Relaxed point defects in PtSi (P212121)

Each is one defect in a periodic cell, named by the atoms that it adds and removes. Nearby atoms may have rearranged, and its site needn't be the most stable one. Unless it was free, the lattice is the bulk crystal's, which may come from another functional.

One interstitial H atom (HPt16Si16), relaxed in r2SCAN with the lattice free:
33
Lattice="-0.0702 -11.3509 -0.0006 -0.1082 -17.0261 5.895 -7.3017 5.6295 0.0039" pbc="T T T"
Si -2.06 -8.103 0.427
Si -5.699 -8.118 0.495
Si -5.662 -2.435 0.485
Si -1.989 -2.42 0.483
Pt -3.475 -9.991 1.106
Pt -7.153 -4.365 1.136
Pt -3.496 -4.316 1.136
Pt -7.102 1.314 1.134
Pt -3.988 -12.824 1.818
Pt -0.316 -12.828 1.823
Pt -3.952 -7.172 1.806
Pt -0.358 -7.211 1.791
Si -1.837 -16.608 2.46
Si -1.77 -10.926 2.476
Si -5.329 -10.84 2.456
Si -5.403 -5.268 2.474
H -6.803 -11.98 2.982
Si -7.316 -14.729 3.419
Si -3.637 -14.637 3.414
Si -7.258 -9.002 3.416
Si -3.587 -8.959 3.421
Pt -5.837 -18.42 4.091
Pt -2.202 -18.414 4.1
Pt -5.803 -12.74 4.127
Pt -2.137 -12.729 4.09
Pt -5.386 -15.566 4.745
Pt -1.702 -15.58 4.721
Pt -5.337 -9.899 4.746
Pt -1.761 -21.242 4.757
Si -3.948 -23.157 5.437
Si -0.277 -23.137 5.418
Si -3.94 -17.487 5.428
Si -0.285 -17.492 5.465
